Relaxed structures: Fm-3m Cs2TeBr6(111) on P63/mmc MoTe2(0001)

3 cells of Cs2TeBr6(111) on 13 of MoTe2(0001), with [1-21] along [7-5-20]; the film is strained by −4.0% and −4.0% in the plane and +2.5% along its normal. The learned potential PET-MAD placed the film on the substrate, for up to three pairs of terminations. DFT then relaxed up to 6 Å on each side of the interface, with the rest of the substrate held and the rest of the film rigid, and the same atoms of each slab alone.

The strained slab of Fm-3m Cs2TeBr6(111) alone (54 Br, 18 Cs and 9 Te atoms), relaxed in r2SCAN+rVV10:
81
Lattice="-3.5458 12.2831 0 -8.8645 -9.2123 0 0 0 30.24" pbc="T T F"
Br -7.441 -5.356 7.082
Br -6.58 -1.875 7.077
Br -9.315 0.756 7.086
Br -5.668 1.809 7.084
Br -2.224 2.803 7.084
Br -11.899 3.243 7.074
Br -4.807 5.291 7.075
Br -7.542 7.921 7.084
Br -3.895 8.974 7.083
Cs -10.141 -2.842 7.202
Cs -3.05 -0.795 7.202
Cs -8.369 4.323 7.202
Te -8.959 -6.939 8.646
Te -7.186 0.227 8.648
Te -5.413 7.392 8.646
Br -9.558 -4.859 10.285
Br -8.689 -1.337 10.283
Br -5.081 -0.297 10.283
Br -1.597 0.71 10.281
Br -7.785 2.307 10.287
Br -10.4 4.821 10.28
Br -6.916 5.828 10.281
Br -3.309 6.869 10.281
Br -6.013 9.472 10.286
Cs -6.003 -3.869 10.353
Cs -11.322 1.249 10.352
Cs -4.23 3.297 10.354
Cs -8.956 -6.939 13.489
Br -8.102 -3.341 13.512
Br -4.492 -2.315 13.511
Br -10.727 -0.834 13.512
Cs -7.183 0.226 13.489
Br -3.635 1.214 13.512
Br -9.81 2.803 13.511
Br -6.33 3.825 13.512
Br -2.719 4.85 13.511
Br -8.954 6.331 13.512
Cs -5.41 7.391 13.489
Br -4.557 10.99 13.512
Te -6.002 -3.867 15.12
Te -11.321 1.251 15.12
Te -4.229 3.298 15.12
Br -7.512 -5.421 16.727
Cs -10.14 -2.842 16.75
Br -6.594 -1.782 16.727
Cs -3.048 -0.795 16.75
Br -9.22 0.722 16.727
Br -5.739 1.744 16.727
Br -2.128 2.769 16.727
Br -11.913 3.336 16.727
Cs -8.367 4.323 16.75
Br -4.821 5.383 16.727
Br -7.447 7.887 16.727
Br -3.967 8.909 16.727
Cs -6.003 -3.865 19.885
Cs -11.322 1.253 19.885
Cs -4.23 3.301 19.885
Br -9.537 -4.92 19.97
Br -8.637 -1.283 19.974
Br -5.144 -0.274 19.965
Br -1.545 0.764 19.974
Br -7.764 2.245 19.97
Br -10.462 4.844 19.965
Br -6.864 5.882 19.974
Br -3.371 6.891 19.965
Br -5.991 9.41 19.97
Te -10.141 -2.839 21.6
Te -3.049 -0.792 21.6
Te -8.368 4.326 21.6
Cs -8.963 -6.935 23.075
Cs -7.19 0.23 23.075
Cs -5.417 7.395 23.075
Br -8.022 -3.365 23.181
Br -4.574 -2.369 23.164
Br -10.75 -0.733 23.165
Br -3.659 1.314 23.165
Br -9.893 2.749 23.164
Br -6.249 3.8 23.181
Br -2.801 4.797 23.164
Br -8.977 6.432 23.165
Br -4.476 10.965 23.181
